Relaxed structures from a DFT study of a Si vacancy near the interface of SiO2 on Si(111)

They can include metastable forms and reference structures, such as a clean host or a free molecule. Learned potentials proposed many of the starting structures, and made any amorphous part.

A periodic cell (H6O85Si181), relaxed in r2SCAN:
272
Lattice="11.5491 0 0 0 13.3358 0 -0.2515 0.7446 30.4363" pbc="T T T"
Si 7.595 0.211 0.643
Si 9.539 3.641 0.584
Si 9.584 10.295 0.624
Si 5.591 10.368 0.635
Si 11.443 0.314 0.664
Si 1.948 3.486 0.749
Si 0.02 6.926 0.733
Si 3.752 6.949 0.733
Si 1.847 10.304 0.696
Si 3.772 0.421 0.776
Si 5.67 3.623 0.816
Si 7.603 6.874 0.825
Si 7.582 9.199 1.3
Si 7.638 2.476 1.39
Si 11.458 2.529 1.446
Si 1.844 12.546 1.423
Si 9.544 12.5 1.449
Si 1.889 5.75 1.49
Si 9.598 5.834 1.48
Si 3.75 9.18 1.486
Si 11.482 9.17 1.463
Si 5.658 12.542 1.497
Si 5.655 5.839 1.584
Si 3.814 2.529 1.753
Si 7.615 9.188 3.719
Si 7.646 2.492 3.782
Si 11.475 2.516 3.821
Si 9.585 5.833 3.836
Si 3.776 9.182 3.835
Si 11.477 9.176 3.817
Si 1.848 12.527 3.802
Si 9.552 12.506 3.811
Si 1.876 5.804 3.853
Si 5.688 5.845 3.915
Si 5.688 12.52 3.852
Si 3.795 2.515 4.044
Si 9.557 1.39 4.607
Si 7.645 4.718 4.6
Si 11.49 4.721 4.644
Si 1.852 8.052 4.595
Si 5.709 8.09 4.613
Si 9.535 8.078 4.576
Si 3.758 11.407 4.623
Si 7.623 11.389 4.588
Si 11.478 11.402 4.603
Si 1.828 1.389 4.663
Si 5.745 1.388 4.673
Si 3.781 4.747 4.734
Si 1.843 1.388 7.022
Si 5.739 1.387 7.018
Si 9.564 1.392 6.972
Si -0.051 4.728 6.993
Si 7.654 4.729 6.963
Si 1.864 8.067 6.952
Si 5.709 8.084 6.973
Si 9.555 8.078 6.951
Si 3.775 11.405 6.986
Si 7.638 11.389 6.959
Si 11.481 11.404 6.967
Si 3.791 4.74 7.064
Si -0.058 6.965 7.738
Si 7.631 6.964 7.738
Si 3.789 0.288 7.787
Si 7.654 0.266 7.779
Si 11.467 0.274 7.8
Si 1.857 3.616 7.804
Si 5.739 3.617 7.776
Si 9.57 3.614 7.76
Si 3.778 6.974 7.783
Si 1.846 10.285 7.76
Si 5.707 10.3 7.768
Si 9.561 10.294 7.77
Si 7.655 0.271 10.135
Si 5.76 3.618 10.123
Si 9.586 3.623 10.112
Si -0.034 6.966 10.096
Si 3.774 6.959 10.137
Si 7.634 6.975 10.094
Si 1.846 10.287 10.122
Si 5.713 10.298 10.129
Si 9.57 10.302 10.144
Si -0.078 0.277 10.165
Si 3.8 0.291 10.154
Si 1.871 3.616 10.156
Si 9.576 5.873 10.821
Si -0.058 2.505 10.935
Si 3.824 2.532 10.903
Si 7.684 2.493 10.914
Si 5.712 5.847 10.874
Si -0.07 9.166 10.94
Si 3.774 9.186 10.896
Si 7.642 9.193 10.912
Si 1.861 12.507 10.919
Si 5.727 12.509 10.943
Si 1.856 5.831 10.96
Si 9.547 12.512 10.993
Si 9.584 5.876 13.146
Si 3.864 2.562 13.248
Si 5.701 5.843 13.219
Si 3.768 9.182 13.241
Si -0.037 2.5 13.292
Si 7.725 2.508 13.269
Si 1.856 5.817 13.348
Si -0.081 9.151 13.315
Si 7.65 9.198 13.275
Si 1.869 12.497 13.28
Si 5.738 12.512 13.311
Si 9.531 12.532 13.379
Si 7.672 4.771 13.897
Si 1.95 1.428 13.979
Si 5.777 1.43 14.025
Si 5.704 8.071 13.95
Si 11.416 4.717 14.069
Si 1.871 8.048 14.079
Si 9.521 8.04 14.114
Si -0.085 11.391 14.059
Si 3.797 11.39 14.058
Si 9.63 1.427 14.212
Si 3.819 4.758 14.155
Si 7.616 11.378 14.202
Si 8.092 4.809 16.171
Si 2.109 1.378 16.276
Si 10.642 4.885 16.297
Si 5.675 8.017 16.265
Si 5.886 1.44 16.359
Si 1.864 7.936 16.435
Si -0.085 11.299 16.398
Si 3.771 11.358 16.407
Si 4.035 4.653 16.52
Si 9.447 8.065 16.512
Si 9.788 1.337 16.626
Si 7.569 11.347 16.623
Si 6.151 3.679 17.086
Si 1.82 10.201 17.123
Si 0.238 13.505 17.112
Si 3.982 13.618 17.121
Si 7.484 6.839 17.151
Si 11.386 6.948 17.187
Si 7.726 13.634 17.202
Si 3.857 6.958 17.313
Si 5.578 10.138 17.302
Si 9.519 10.234 17.302
Si 10.686 3.211 17.867
O 0.6 2.793 18.542
H 3.989 13.581 18.601
O 6.315 3.89 18.718
O 6.967 6.491 18.707
O 7.453 0.5 18.816
O 1.664 10.297 18.752
O 0.515 13.532 18.764
O 4.136 7.387 18.911
O 5.248 9.803 18.907
O 9.579 9.97 18.944
O 9.817 3.787 19.127
Si 0.952 1.554 19.543
Si 0.171 6.8 19.505
Si 6.634 5.186 19.643
H 1.265 5.84 19.781
Si 4.534 8.671 19.861
O 2.484 1.471 20.052
O 0.608 8.262 20.112
O 7.952 11.626 20.116
O 10.327 6.22 20.167
Si 1.615 9.54 20.171
Si 7.985 13.233 20.199
Si 9.567 4.794 20.377
Si 8.887 10.33 20.359
O 7.971 4.946 20.513
O 3.141 9.151 20.535
O 9.479 13.749 20.478
O 5.341 5.334 20.63
O 0.091 1.751 20.885
O 7.967 9.157 20.976
O 5.52 8.42 21.144
O 1.094 10.613 21.255
O 7.091 13.757 21.396
O 4.681 1.407 21.454
O 10.018 10.612 21.454
Si 10.558 0.801 21.605
Si 3.086 1.61 21.552
O 10.087 4.168 21.753
Si 6.727 9.096 22.019
O 2.71 3.089 22.099
Si -0.17 11.187 22.068
O 11.288 12.794 22.087
Si 5.182 5.47 22.241
Si 5.888 0.824 22.349
O 1.375 6.756 22.583
O 6.359 10.577 22.561
O 2.505 13.862 22.635
O 6.622 6.058 22.655
O 3.92 6.386 22.73
O 9.964 1.728 22.799
H 0.568 7.125 22.947
Si 10.433 3.278 23.038
O 5.112 4.062 23.035
O 5.415 12.873 23.176
O 0.443 3.32 23.333
O 6.448 1.889 23.412
O 7.139 8.356 23.423
Si 2.018 3.384 23.542
Si 2.548 6.316 23.616
O -0.053 10.703 23.587
Si 6.008 11.525 23.818
Si 7.026 6.845 23.988
Si 5.948 3.228 24.133
O 2.436 4.798 24.142
Si 2.267 0.672 24.25
O 9.77 3.931 24.343
O 2.456 2.237 24.591
O 8.411 6.259 24.619
O 0.757 13.596 24.61
O 7.236 3.971 24.733
O 4.822 10.932 24.739
O 7.281 11.819 24.798
O 2.284 10.772 24.904
H 9.877 13.063 24.876
O 5.793 6.589 25.031
O 2.37 7.161 24.999
Si 0.696 10.524 24.99
Si 8.611 4.71 25.115
O 3.319 13.148 25.122
O 4.992 2.905 25.388
O 0.527 8.98 25.369
Si 3.541 11.586 25.482
Si 11.14 13.068 25.606
Si 1.461 7.902 26.115
O 0.054 11.564 26.05
Si 7.522 11.989 26.399
Si 5.746 6.291 26.628
O 8.949 4.659 26.694
O 8.919 11.28 26.834
O 7.52 13.547 26.827
O 10.995 0.67 26.903
Si 5.11 3.296 26.948
O 5.858 4.735 27.041
O 0.346 7.085 26.99
O 7.032 7.107 27.122
O 3.755 11.459 27.088
O 2.459 8.577 27.199
O 6.351 11.255 27.209
O 4.369 6.808 27.26
O 3.664 3.394 27.634
O 5.935 2.15 27.717
O 10.918 3.195 27.766
O 10.621 9.372 27.776
O 1.579 1.847 27.882
O 8.512 2.372 27.889
Si 9.394 3.712 27.929
Si 7.3 1.337 27.967
Si -0.019 1.71 28.004
Si 3.762 8.085 28.022
O 4.871 9.251 28.021
Si 4.996 10.858 27.952
O 9.455 7.06 28.093
Si 10.9 7.784 28.075
Si 9.308 10.291 28.058
Si 7.962 7.652 28.29
O 8.069 9.264 28.28
Si 2.691 2.686 28.698
O 9.227 4.448 29.362
O 9.486 11.158 29.411
O 7.266 14.027 29.446
O 11.113 1.125 29.454
O 0.005 7.631 29.537
O 3.392 7.673 29.526
O 5.042 11.406 29.466
O 3.501 1.609 29.612
O 1.971 3.85 29.588
H 1.609 11.014 29.639
O 7.254 7.218 29.661
H 5.253 4.39 29.772

A periodic cell (H6O85Si181), relaxed in HSE06:
272
Lattice="11.5491 0 0 0 13.3358 0 -0.2515 0.7446 30.4363" pbc="T T T"
Si 9.547 3.609 0.505
Si 7.617 0.204 0.647
Si 11.44 0.263 0.717
Si 1.96 3.433 0.723
Si 0.029 6.886 0.719
Si 3.749 6.928 0.732
Si 9.58 10.232 0.691
Si 5.597 10.309 0.715
Si 3.781 0.378 0.789
Si 5.667 3.587 0.827
Si 1.843 10.266 0.754
Si 7.624 6.837 0.851
Si 7.65 2.463 1.386
Si 11.453 2.499 1.425
Si 7.58 9.145 1.377
Si 1.892 5.702 1.472
Si 9.613 5.781 1.474
Si 11.485 9.116 1.511
Si 1.849 12.51 1.461
Si 5.675 12.51 1.498
Si 9.534 12.453 1.48
Si 5.655 5.809 1.575
Si 3.739 9.137 1.55
Si 3.812 2.488 1.758
Si 7.629 2.466 3.78
Si 11.449 2.487 3.81
Si 1.848 5.765 3.841
Si 9.567 5.784 3.834
Si 7.59 9.135 3.778
Si 1.828 12.489 3.831
Si 9.524 12.465 3.836
Si 5.659 5.81 3.911
Si 3.75 9.135 3.894
Si 11.454 9.127 3.863
Si 5.671 12.486 3.855
Si 3.764 2.479 4.047
Si 9.533 1.359 4.609
Si 7.616 4.688 4.601
Si 1.823 7.997 4.635
Si 9.51 8.018 4.61
Si 7.595 11.346 4.606
Si 3.74 11.373 4.644
Si 11.452 11.364 4.625
Si 1.795 1.358 4.669
Si 5.72 1.357 4.665
Si 3.747 4.712 4.728
Si 11.467 4.684 4.651
Si 5.681 8.035 4.666
Si 1.79 1.359 7.029
Si 5.688 1.352 7.01
Si 9.517 1.361 6.973
Si 7.6 4.696 6.965
Si 11.447 4.694 7.002
Si 1.812 8.011 6.994
Si 5.665 8.024 7.031
Si 9.508 8.018 6.986
Si 7.593 11.341 6.965
Si 3.735 11.368 7.004
Si 11.436 11.37 6.987
Si 3.729 4.705 7.056
Si 7.602 0.223 7.755
Si 11.415 0.249 7.813
Si 3.736 0.258 7.791
Si 1.8 3.584 7.817
Si 5.674 3.587 7.755
Si 9.513 3.584 7.759
Si 3.722 6.917 7.833
Si 7.59 6.906 7.806
Si 11.436 6.914 7.793
Si 1.8 10.241 7.764
Si 9.516 10.243 7.769
Si 5.663 10.254 7.78
Si 5.661 3.588 10.095
Si 9.497 3.592 10.108
Si 1.785 10.239 10.119
Si 5.657 10.25 10.133
Si 9.511 10.25 10.134
Si 7.578 13.555 10.097
Si 3.723 0.262 10.158
Si 11.399 0.263 10.179
Si 1.782 3.593 10.171
Si 3.694 6.894 10.196
Si 7.583 6.906 10.18
Si 11.434 6.914 10.161
Si 7.572 2.445 10.833
Si 3.735 2.511 10.905
Si 5.636 5.784 10.937
Si 9.524 5.795 10.949
Si 3.717 9.139 10.887
Si 7.587 9.148 10.924
Si 1.782 12.461 10.899
Si 5.653 12.47 10.921
Si 9.473 12.466 10.948
Si 11.393 2.505 10.955
Si 1.76 5.782 11.045
Si 11.417 9.135 10.959
Si 7.565 2.438 13.157
Si 3.707 9.136 13.22
Si 1.76 12.46 13.246
Si 3.735 2.543 13.254
Si 11.363 2.537 13.32
Si 5.605 5.769 13.295
Si 9.527 5.777 13.313
Si 7.585 9.146 13.282
Si 11.4 9.136 13.336
Si 5.641 12.474 13.281
Si 9.43 12.467 13.312
Si 1.698 5.76 13.461
Si 1.79 1.395 13.859
Si 7.578 4.64 13.933
Si 5.639 8.021 13.949
Si 5.636 1.388 14.007
Si 3.701 11.351 14.003
Si 9.453 1.372 14.063
Si 1.811 8.034 14.076
Si 9.469 7.993 14.115
Si 11.357 11.385 14.076
Si 3.682 4.727 14.228
Si 7.526 11.343 14.166
Si 11.299 4.655 14.44
Si 1.82 1.419 16.141
Si 7.846 4.288 16.2
Si 5.764 7.943 16.256
Si 3.724 11.336 16.338
Si 5.577 1.396 16.35
Si 9.308 1.718 16.394
Si 1.908 8.146 16.415
Si 11.263 11.494 16.431
Si 9.479 7.955 16.491
Si 7.52 11.376 16.573
Si 3.76 4.775 16.66
Si 3.678 13.574 17.014
Si -0.13 0.514 17.05
Si 5.805 3.604 17.126
Si 11.401 4.798 17.095
Si 7.584 6.571 17.057
Si 1.714 10.41 17.09
Si 7.505 13.705 17.15
Si -0.005 7.13 17.249
Si 5.588 10.125 17.228
Si 1.824 3.472 17.31
Si 3.875 7.101 17.344
Si 9.435 10.179 17.289
O 10.435 4.452 18.466
H 3.663 13.591 18.494
O 0.425 0.548 18.614
O 6.98 6.378 18.597
O 6.175 3.793 18.729
O 1.661 10.484 18.721
O 7.383 0.524 18.785
O 1.744 2.905 18.868
O 4.134 7.51 18.949
O 5.313 9.872 18.851
O 9.504 9.897 18.923
Si 6.758 5.068 19.547
Si 1.226 1.558 19.598
Si 0.241 7.133 19.558
Si 9.869 4.978 19.941
H 1.307 6.145 19.857
Si 4.573 8.81 19.852
O 8.264 4.753 20.065
O 10.351 6.533 20.101
O 8.056 11.689 20.052
Si 8.025 13.292 20.134
O 0.659 8.557 20.24
Si 1.688 9.814 20.177
O 9.507 0.552 20.322
O 2.497 0.871 20.325
Si 8.942 10.38 20.359
O 3.212 9.396 20.499
O 5.601 5.321 20.659
O 0.172 1.872 20.767
O 5.558 8.55 21.13
O 8.022 9.291 21.11
O 10.444 4.227 21.247
O 1.217 10.945 21.222
O 10.157 10.708 21.345
O 7.179 13.715 21.406
Si 10.572 0.973 21.452
O 4.758 1.305 21.553
Si 3.161 1.336 21.718
Si -0.107 11.375 22.03
O 2.711 2.849 22.097
Si 6.722 9.209 22.07
O 11.216 12.971 22.078
Si 5.338 5.498 22.246
Si 6.043 0.851 22.403
O 1.512 6.829 22.528
O 9.946 1.979 22.559
O 6.308 10.673 22.616
Si 10.502 3.511 22.692
O 6.756 6.108 22.703
O 4.056 6.415 22.685
H 0.758 7.281 22.906
O 2.663 13.692 22.909
O 5.22 4.103 23.044
O 0.449 3.466 23.241
O 6.662 2.008 23.324
O 5.604 13.01 23.389
Si 2.018 3.358 23.475
Si 2.662 6.316 23.546
O 7.062 8.448 23.478
O 0.04 10.81 23.521
O 9.706 4.317 23.832
Si 6.052 11.575 23.926
O 2.552 4.773 23.966
Si 7.035 6.938 24.046
Si 6.081 3.267 24.12
Si 2.282 0.689 24.454
O 2.358 2.287 24.639
O 8.418 6.414 24.714
O 0.765 13.592 24.733
O 7.323 4.045 24.774
O 4.832 11.051 24.835
Si 0.743 10.551 24.939
O 7.354 11.717 24.889
H 9.871 13.081 24.893
Si 8.716 4.826 24.981
O 2.428 7.09 24.969
O 2.314 10.89 24.953
O 5.793 6.623 25.063
O 0.644 8.978 25.238
O 5.098 2.829 25.325
O 3.316 13.249 25.422
Si 3.555 11.659 25.615
Si 11.116 13.019 25.655
Si 1.522 7.892 26.048
O 0.004 11.492 26.022
O 9.251 4.605 26.495
Si 7.557 11.966 26.478
Si 5.742 6.234 26.642
O 7.548 13.536 26.841
Si 5.099 3.212 26.896
O 0.385 7.119 26.937
O 8.958 11.295 26.928
O 5.802 4.668 27.005
O 10.965 13.887 26.996
O 2.517 8.554 27.14
O 7.056 6.963 27.181
O 3.767 11.415 27.202
O 4.385 6.755 27.311
O 6.377 11.27 27.301
O 3.636 3.264 27.554
O 5.909 2.089 27.71
O 8.46 2.453 27.731
O 10.953 3.088 27.798
Si 9.461 3.698 27.828
O 10.651 9.353 27.774
Si 7.32 1.358 27.942
O 1.58 1.722 27.939
Si 10.938 7.768 28.049
Si 3.785 8.064 28.016
O 4.924 9.199 28
Si 5.03 10.807 28.016
Si -0.016 1.602 28.063
O 9.501 7.026 28.056
Si 9.328 10.24 28.09
O 8.089 9.201 28.208
Si 8.003 7.594 28.284
Si 2.704 2.604 28.688
O 9.249 4.42 29.275
O 7.363 0.768 29.441
O 11.101 1.046 29.512
O 0.014 7.604 29.522
O 3.378 7.717 29.527
O 9.475 11.035 29.483
O 5.064 11.293 29.543
O 3.527 1.563 29.627
O 2.007 3.792 29.567
O 7.33 7.215 29.684
H 1.607 10.967 29.699
H 5.245 4.348 29.784

A periodic cell (H6O85Si181), relaxed in HSE06:
272
Lattice="11.5491 0 0 0 13.3358 0 -0.2515 0.7446 30.4363" pbc="T T T"
Si 9.556 3.625 0.572
Si 7.607 0.213 0.665
Si 11.451 0.298 0.7
Si 1.855 10.292 0.739
Si 5.591 10.35 0.673
Si 9.587 10.273 0.659
Si 3.783 0.41 0.794
Si 1.967 3.47 0.751
Si 5.685 3.616 0.843
Si 0.027 6.916 0.754
Si 3.763 6.943 0.763
Si 7.616 6.866 0.86
Si 7.585 9.188 1.335
Si 7.655 2.475 1.412
Si 11.472 2.519 1.454
Si 1.898 5.734 1.5
Si 9.61 5.814 1.495
Si 3.754 9.167 1.534
Si 11.489 9.158 1.495
Si 1.856 12.536 1.451
Si 5.67 12.533 1.511
Si 9.548 12.486 1.47
Si 5.667 5.83 1.609
Si 3.828 2.518 1.766
Si 7.621 9.183 3.74
Si 7.657 2.49 3.8
Si 11.483 2.511 3.828
Si 11.48 9.166 3.843
Si 1.857 12.517 3.823
Si 9.556 12.5 3.829
Si 1.881 5.793 3.863
Si 5.697 5.838 3.937
Si 9.592 5.819 3.851
Si 3.784 9.17 3.878
Si 5.696 12.514 3.864
Si 3.801 2.506 4.054
Si 9.566 1.386 4.62
Si 7.652 4.712 4.624
Si 1.852 8.039 4.613
Si 5.728 8.08 4.638
Si 9.535 8.065 4.589
Si 3.769 11.402 4.644
Si 7.629 11.384 4.602
Si 11.483 11.396 4.617
Si 1.834 1.381 4.67
Si 5.752 1.383 4.682
Si 3.787 4.737 4.742
Si 11.497 4.711 4.658
Si 1.847 1.381 7.024
Si 5.742 1.384 7.025
Si 9.568 1.392 6.983
Si -0.051 4.72 7.004
Si 7.657 4.723 6.987
Si 1.858 8.055 6.965
Si 5.738 8.077 6.992
Si 9.551 8.071 6.96
Si 3.784 11.4 7.002
Si 7.644 11.388 6.966
Si 11.484 11.401 6.977
Si 3.796 4.734 7.067
Si 11.476 6.956 7.745
Si 3.792 0.286 7.796
Si 7.658 0.264 7.78
Si 11.47 0.273 7.803
Si 1.862 3.607 7.8
Si 5.738 3.612 7.79
Si 9.572 3.61 7.781
Si 7.651 6.948 7.788
Si 3.795 6.977 7.755
Si 1.849 10.278 7.757
Si 5.72 10.296 7.777
Si 9.563 10.289 7.773
Si 7.652 0.273 10.13
Si 1.874 3.618 10.145
Si 5.751 3.616 10.138
Si 9.581 3.616 10.136
Si -0.065 6.956 10.097
Si 3.8 6.974 10.088
Si 1.847 10.273 10.112
Si 5.73 10.296 10.133
Si 9.571 10.303 10.142
Si -0.08 0.282 10.164
Si 3.798 0.291 10.162
Si 7.662 6.95 10.157
Si -0.053 2.51 10.934
Si 3.812 2.532 10.922
Si 7.673 2.484 10.922
Si 5.702 5.849 10.882
Si 9.597 5.831 10.94
Si 1.875 5.863 10.852
Si -0.074 9.16 10.925
Si 3.787 9.188 10.872
Si 7.657 9.187 10.928
Si 1.854 12.495 10.896
Si 5.73 12.51 10.938
Si 9.545 12.518 10.986
Si 5.713 5.846 13.223
Si 1.899 5.869 13.187
Si 3.786 9.181 13.209
Si -0.032 2.529 13.29
Si 7.701 2.509 13.273
Si 3.849 2.585 13.275
Si 9.626 5.813 13.305
Si -0.085 9.143 13.29
Si 7.668 9.194 13.289
Si 1.854 12.465 13.252
Si 5.739 12.522 13.302
Si 9.526 12.552 13.367
Si 1.928 1.406 13.935
Si 5.716 8.078 13.948
Si 5.751 1.432 14.04
Si 7.64 4.744 13.961
Si 1.883 8.068 14.031
Si -0.11 11.377 14.034
Si 3.799 11.387 14.007
Si 0.06 4.74 14.105
Si 3.779 4.816 14.114
Si 9.541 8.016 14.121
Si 9.629 1.454 14.197
Si 7.619 11.388 14.195
Si 1.958 0.907 16.169
Si 7.579 4.545 16.242
Si 5.725 8.053 16.262
Si 3.737 11.352 16.342
Si 5.753 1.477 16.38
Si 0.745 4.795 16.385
Si 1.896 8.101 16.388
Si 11.332 11.22 16.365
Si 3.399 4.834 16.487
Si 9.48 7.836 16.494
Si 9.767 1.539 16.604
Si 7.582 11.4 16.61
Si 5.555 3.726 17.082
Si 7.439 6.686 17.105
Si 1.773 10.302 17.084
Si 0.021 13.398 17.14
Si 3.941 13.56 17.123
Si 7.697 0.426 17.212
Si 0.034 6.926 17.183
Si 3.845 7.102 17.267
Si 9.446 10.058 17.278
Si 5.586 10.185 17.276
Si 11.024 3.313 17.745
O 0.76 2.608 18.533
H 3.866 13.473 18.596
O 5.904 3.962 18.685
O 6.9 6.485 18.678
O 1.645 10.356 18.71
O 7.427 0.533 18.829
O 0.418 13.398 18.763
O 10.131 4.026 18.904
O 4.102 7.476 18.886
O 5.241 9.872 18.879
O 9.511 9.856 18.922
Si 0.169 6.879 19.536
Si 0.953 1.373 19.559
Si 6.55 5.162 19.569
Si 4.514 8.752 19.837
H 1.204 5.899 19.943
O 7.979 11.613 20.029
O 2.465 1.206 20.102
O 10.258 6.347 20.114
O 0.596 8.351 20.122
Si 1.602 9.63 20.142
O 7.985 4.775 20.225
Si 9.601 4.851 20.197
Si 7.962 13.211 20.185
Si 8.871 10.301 20.335
O 3.129 9.257 20.505
O 9.435 13.759 20.486
O 5.381 5.389 20.68
O 0.084 1.663 20.873
O 7.934 9.191 21.025
O 5.483 8.499 21.133
O 1.083 10.735 21.197
O 10.027 10.597 21.396
O 7.051 13.634 21.406
O 4.67 1.321 21.475
Si 10.501 0.802 21.621
Si 3.075 1.48 21.578
O 10.083 4.175 21.569
O 2.696 2.983 22.046
Si 6.677 9.144 22.041
Si 11.354 11.195 22.056
O 11.161 12.789 22.181
Si 5.221 5.5 22.279
Si 5.904 0.808 22.371
O 1.436 6.894 22.608
O 6.311 10.62 22.598
O 6.674 6.059 22.694
O 2.506 13.783 22.705
O 9.918 1.804 22.753
O 3.972 6.427 22.776
Si 10.408 3.357 22.907
H 0.667 7.31 22.998
O 5.121 4.09 23.06
O 0.418 3.368 23.203
O 6.508 1.946 23.326
O 5.447 12.934 23.309
O 7.072 8.39 23.441
Si 1.985 3.37 23.456
O -0.021 10.621 23.537
Si 2.575 6.336 23.616
Si 5.996 11.542 23.882
O 2.42 4.79 24.014
Si 7.018 6.884 24.022
Si 5.987 3.237 24.119
O 9.763 4.074 24.184
Si 2.237 0.673 24.301
O 2.382 2.258 24.559
O 7.261 3.987 24.74
O 8.399 6.319 24.672
O 0.731 13.593 24.655
O 4.798 10.967 24.792
O 2.27 10.804 24.93
O 7.284 11.775 24.852
H 9.842 13.099 24.915
Si 0.694 10.491 24.964
Si 8.634 4.751 25.084
O 5.789 6.617 25.063
O 2.38 7.083 25.053
O 3.282 13.182 25.211
O 0.57 8.944 25.35
O 5.036 2.845 25.362
Si 3.516 11.614 25.535
Si 11.114 13.041 25.631
O -0.009 11.511 25.998
Si 1.47 7.866 26.135
Si 7.514 11.973 26.447
O 9.038 4.63 26.644
Si 5.737 6.268 26.648
Si 5.102 3.252 26.923
O 8.908 11.271 26.884
O 7.521 13.533 26.855
O 5.821 4.702 27.013
O 0.339 7.077 27.009
O 11.011 13.922 26.968
O 3.734 11.461 27.137
O 7.036 7.035 27.174
O 2.459 8.542 27.222
O 4.376 6.787 27.306
O 6.335 11.265 27.26
O 3.652 3.334 27.603
O 5.925 2.126 27.72
O 8.493 2.386 27.849
O 10.928 3.133 27.766
O 10.613 9.353 27.785
O 1.583 1.801 27.924
Si 9.419 3.69 27.906
Si 7.3 1.338 27.975
Si -0.012 1.656 28.039
Si 3.765 8.072 28.046
O 4.863 9.244 28.014
Si 4.978 10.849 27.986
O 9.459 7.04 28.122
Si 10.897 7.773 28.096
Si 9.3 10.262 28.085
Si 7.965 7.623 28.317
O 8.062 9.232 28.274
Si 2.701 2.657 28.707
O 9.254 4.413 29.349
O 9.479 11.103 29.449
O 7.29 0.728 29.466
O 11.114 1.103 29.494
O 5.024 11.364 29.508
O 3.515 1.597 29.633
O 2.001 3.835 29.593
O -0.002 7.634 29.558
O 3.41 7.689 29.559
O 7.272 7.218 29.699
H 1.624 10.998 29.684
H 5.275 4.384 29.799
